Relaxed structures: R-3c AlF3(11-20) on P-3m1 Ba3MgNb2O9(11-20)

2 cells of AlF3(11-20) on 1 of Ba3MgNb2O9(11-20), with [2-201] along [0001]; the film is strained by +4.2% and −2.0% in the plane and +0.9% along its normal. The learned potential PET-MAD placed the film on the substrate, for up to three pairs of terminations. DFT then relaxed up to 6 Å on each side of the interface, with the rest of the substrate held and the rest of the film rigid, and the same atoms of each slab alone.

The interface (32 Al, 21 Ba, 96 F, 7 Mg, 14 Nb and 63 O atoms), relaxed in r2SCAN+rVV10:
233
Lattice="7.0718 0 0 0 9.9798 0 0 0 53.76" pbc="T T F"
O 4.806 4.136 6.763
O 2.356 5.951 6.842
O 0.17 2.381 7.05
Ba 2.38 3.408 7.771
Nb 5.79 3.184 7.938
O 4.673 1.572 8.036
Ba 4.766 6.402 8.098
O 2.204 8.438 8.052
Ba 0.015 0.077 8.245
O 0.069 5.145 8.172
Nb 1.397 6.604 8.226
Mg 3.486 9.957 8.418
O 4.799 4.097 9.497
O 7.027 7.564 9.472
O 2.245 0.911 9.558
O 2.428 5.938 9.606
O 4.769 9.073 9.558
O 6.997 2.426 9.714
Nb 1.239 1.742 11.004
Ba 4.705 1.726 11.007
O 2.304 3.313 11.019
Mg 3.589 4.96 11.001
Ba 7.038 4.958 10.969
O 4.804 6.685 11.028
Nb 5.828 8.313 11.014
O 0.001 9.942 11.02
Ba 2.358 8.35 11.097
O 2.307 0.854 12.418
O 4.765 9.126 12.418
O 0 2.495 12.457
O 4.765 4.136 12.496
O 2.307 5.844 12.496
O 0 7.485 12.457
Ba 0 0 13.897
Mg 3.536 0 13.897
O 4.765 1.708 13.897
Ba 2.356 3.327 13.897
Nb 5.804 3.327 13.897
O 0 4.99 13.897
Nb 1.267 6.653 13.897
Ba 4.716 6.653 13.897
O 2.307 8.271 13.897
O 0 2.495 15.338
O 4.765 4.136 15.299
O 2.307 5.844 15.299
O 0 7.485 15.338
O 2.307 0.854 15.377
O 4.765 9.126 15.377
O 0 0 16.778
Nb 1.267 1.663 16.778
Ba 4.716 1.663 16.778
O 2.307 3.282 16.778
Ba 0 4.99 16.778
Mg 3.536 4.99 16.778
O 4.765 6.698 16.778
Ba 2.356 8.316 16.778
Nb 5.804 8.316 16.778
O 2.307 0.854 18.179
O 0 2.495 18.218
O 0 7.485 18.218
O 4.765 9.126 18.179
O 4.765 4.136 18.257
O 2.307 5.844 18.257
Ba 0 0 19.659
Mg 3.536 0 19.659
O 4.765 1.708 19.659
Ba 2.356 3.327 19.659
Nb 5.804 3.327 19.659
O 0 4.99 19.659
Nb 1.267 6.653 19.659
Ba 4.716 6.653 19.659
O 2.307 8.271 19.659
O 2.307 0.854 21.138
O 0 2.495 21.099
O 4.765 4.136 21.06
O 2.307 5.844 21.06
O 0 7.485 21.099
O 4.765 9.126 21.138
O 2.327 3.298 22.532
Mg 3.575 4.97 22.522
O 4.765 6.703 22.513
Nb 5.813 8.321 22.528
Ba 2.357 8.351 22.486
O 7.066 9.953 22.539
Nb 1.255 1.713 22.55
Ba 4.717 1.707 22.552
Ba 7.039 4.961 22.55
O 0.04 2.491 23.915
O 2.294 0.897 23.981
O 4.831 4.147 23.996
O 2.375 5.828 24.027
O 7.055 7.454 23.998
O 4.787 9.043 24.029
O 2.16 8.361 25.247
Ba 0.016 0.045 25.347
O 4.818 1.608 25.266
Nb 1.32 6.635 25.32
Mg 3.485 9.96 25.32
Ba 4.745 6.54 25.358
Nb 5.702 3.263 25.55
Ba 2.247 3.371 25.477
O 0.045 5.097 25.457
O 4.534 3.997 26.716
O 0.023 2.523 26.766
O 2.433 6.137 26.838
F 6.896 7.513 26.88
F 2.856 1.115 26.96
F 3.654 8.399 27.429
F 0.161 0.158 27.858
F 5.039 1.598 28.145
F 5.044 6.531 28.162
Al 3.117 6.961 28.315
Al 6.884 1.79 28.397
Al 3.331 1.691 28.544
Al 6.694 7.065 28.568
F 1.607 2.044 28.844
F 1.358 7.311 28.805
F 6.516 3.314 29.36
F 3.181 5.445 29.352
F 3.43 0.28 29.506
F 6.225 8.413 29.524
F 3.628 2.985 29.714
F 6.76 5.77 29.743
F 3.475 7.836 29.92
F 6.557 0.945 30.052
F 1.39 9.291 30.544
F 1.459 4.196 30.559
Al 6.768 4.309 30.827
Al 3.212 4.391 30.807
Al 3.161 9.27 30.947
Al 6.702 9.406 30.955
F 4.99 4.512 31.085
F 4.928 9.4 31.379
F 2.857 0.802 31.91
F 6.948 2.879 31.898
F 2.895 5.794 31.897
F 6.964 7.868 31.89
F 3.034 3.288 32.259
F 7.008 5.387 32.278
F 7.051 0.358 32.421
F 2.872 8.29 32.383
F 4.958 1.806 32.934
F 4.948 6.831 32.93
Al 3.186 1.839 33.337
Al 6.721 1.84 33.337
Al 3.186 6.829 33.337
Al 6.721 6.83 33.337
F 1.416 1.847 33.759
F 1.416 6.837 33.759
F 3.494 0.357 34.314
F 6.413 3.315 34.316
F 3.494 5.347 34.314
F 6.413 8.305 34.316
F 6.409 0.819 34.773
F 3.494 2.857 34.779
F 6.409 5.809 34.773
F 3.494 7.847 34.779
F 1.419 4.342 35.336
F 1.419 9.332 35.336
Al 3.185 4.335 35.757
Al 6.722 4.334 35.758
Al 3.185 9.325 35.757
Al 6.722 9.324 35.758
F 4.952 4.342 36.179
F 4.952 9.332 36.179
F 2.877 0.821 36.737
F 7.029 2.852 36.734
F 2.877 5.81 36.737
F 7.029 7.842 36.734
F 7.03 0.362 37.2
F 2.873 3.314 37.193
F 7.03 5.352 37.2
F 2.873 8.304 37.193
F 4.955 1.847 37.756
F 4.955 6.837 37.756
Al 3.186 1.839 38.178
Al 6.721 1.84 38.177
Al 3.186 6.829 38.178
Al 6.721 6.83 38.177
F 1.416 1.847 38.599
F 1.416 6.837 38.599
F 3.494 0.357 39.154
F 6.413 3.315 39.157
F 3.494 5.347 39.154
F 6.413 8.305 39.157
F 6.409 0.819 39.613
F 3.494 2.857 39.62
F 6.409 5.809 39.613
F 3.494 7.847 39.62
F 1.419 4.342 40.176
F 1.419 9.332 40.176
Al 3.185 4.335 40.597
Al 6.722 4.334 40.598
Al 3.185 9.325 40.597
Al 6.722 9.324 40.598
F 4.952 4.342 41.02
F 4.952 9.332 41.02
F 2.903 0.832 41.582
F 7.006 2.858 41.594
F 2.903 5.822 41.582
F 7.006 7.848 41.594
F 6.998 0.349 42.06
F 2.904 3.335 42.064
F 6.998 5.338 42.06
F 2.904 8.325 42.064
F 4.954 1.848 42.665
F 4.954 6.838 42.665
Al 6.729 1.82 43.043
Al 3.179 1.859 43.038
Al 3.179 6.849 43.038
Al 6.729 6.81 43.043
F 1.418 1.834 43.404
F 1.418 6.824 43.404
F 3.477 0.401 44.012
F 3.477 5.391 44.012
F 6.439 3.256 44.051
F 6.439 8.246 44.051
F 6.495 0.847 44.559
F 3.411 2.817 44.559
F 6.495 5.837 44.559
F 3.411 7.807 44.559
F 1.42 4.299 44.9
F 1.42 9.289 44.9
Al 6.737 4.308 45.435
Al 3.177 4.367 45.413
Al 6.737 9.298 45.435
Al 3.177 9.357 45.413
F 4.952 4.305 45.737
F 4.952 9.294 45.737
F 2.83 0.077 46.86
F 2.83 5.067 46.86
F 0.029 3.876 46.972
F 0.029 8.866 46.972

The strained slab of R-3c AlF3(11-20) alone (32 Al and 96 F atoms), relaxed in r2SCAN+rVV10:
128
Lattice="7.0718 0 0 0 9.9798 0 0 0 33.6" pbc="T T F"
F 0.03 1.037 6.928
F 2.805 2.557 6.887
F 0.048 6.131 6.886
F 2.816 7.655 6.936
F 4.96 1.841 8.007
F 4.961 6.832 8.01
Al 6.737 1.789 8.34
Al 3.178 1.877 8.332
Al 6.742 6.802 8.333
Al 3.183 6.895 8.344
F 1.422 1.84 8.862
F 1.426 6.839 8.863
F 3.413 0.331 9.189
F 6.51 3.35 9.18
F 3.403 5.331 9.18
F 6.506 8.349 9.189
F 6.43 0.79 9.75
F 3.48 2.912 9.722
F 6.443 5.771 9.725
F 3.492 7.892 9.755
F 1.425 4.331 10.352
F 1.424 9.333 10.356
Al 6.735 4.318 10.703
Al 3.186 4.362 10.704
Al 6.733 9.312 10.715
Al 3.185 9.352 10.716
F 4.961 4.34 11.073
F 4.959 9.336 11.092
F 2.911 0.847 11.686
F 7.006 2.848 11.684
F 2.916 5.834 11.685
F 7.004 7.836 11.684
F 7.011 0.359 12.172
F 2.921 3.332 12.166
F 7.007 5.354 12.158
F 2.91 8.323 12.172
F 4.958 1.847 12.731
F 4.957 6.835 12.74
Al 3.191 1.845 13.149
Al 6.726 1.846 13.148
Al 3.191 6.835 13.149
Al 6.726 6.836 13.148
F 1.421 1.853 13.57
F 1.421 6.843 13.57
F 3.498 0.363 14.125
F 6.418 3.322 14.128
F 3.498 5.353 14.125
F 6.418 8.312 14.128
F 6.414 0.825 14.584
F 3.499 2.863 14.591
F 6.414 5.815 14.584
F 3.499 7.853 14.591
F 1.424 4.348 15.147
F 1.424 9.338 15.147
Al 3.19 4.341 15.568
Al 6.727 4.34 15.569
Al 3.19 9.331 15.568
Al 6.727 9.33 15.569
F 4.957 4.348 15.99
F 4.957 9.338 15.99
F 2.882 0.827 16.548
F 7.034 2.858 16.545
F 2.882 5.817 16.548
F 7.034 7.848 16.545
F 7.035 0.368 17.011
F 2.878 3.32 17.004
F 7.035 5.358 17.011
F 2.878 8.31 17.004
F 4.96 1.853 17.567
F 4.96 6.843 17.567
Al 3.191 1.845 17.989
Al 6.726 1.846 17.988
Al 3.191 6.835 17.989
Al 6.726 6.836 17.988
F 1.421 1.853 18.411
F 1.421 6.843 18.411
F 3.498 0.363 18.965
F 6.418 3.322 18.968
F 3.498 5.353 18.965
F 6.418 8.312 18.968
F 6.414 0.825 19.424
F 3.499 2.863 19.431
F 6.414 5.815 19.424
F 3.499 7.853 19.431
F 1.424 4.348 19.988
F 1.424 9.338 19.988
Al 3.19 4.341 20.408
Al 6.727 4.34 20.409
Al 3.19 9.331 20.408
Al 6.727 9.33 20.409
F 4.957 4.348 20.831
F 4.957 9.338 20.831
F 2.908 0.838 21.393
F 7.011 2.864 21.405
F 2.908 5.828 21.393
F 7.011 7.854 21.405
F 7.003 0.355 21.872
F 2.909 3.341 21.875
F 7.003 5.345 21.872
F 2.909 8.331 21.875
F 4.959 1.854 22.476
F 4.959 6.844 22.476
Al 3.184 1.866 22.849
Al 3.184 6.855 22.849
Al 6.734 1.827 22.854
Al 6.734 6.816 22.854
F 1.423 1.84 23.215
F 1.423 6.83 23.215
F 3.482 0.407 23.823
F 3.482 5.397 23.823
F 6.444 3.263 23.862
F 6.444 8.252 23.862
F 6.5 0.854 24.371
F 3.416 2.823 24.37
F 6.5 5.844 24.371
F 3.416 7.813 24.37
F 1.425 4.305 24.711
F 1.425 9.295 24.711
Al 6.742 4.314 25.246
Al 3.182 4.373 25.224
Al 6.742 9.304 25.246
Al 3.182 9.363 25.224
F 4.957 4.311 25.548
F 4.957 9.301 25.548
F 2.835 0.083 26.671
F 2.835 5.073 26.671
F 0.034 3.882 26.783
F 0.034 8.872 26.783
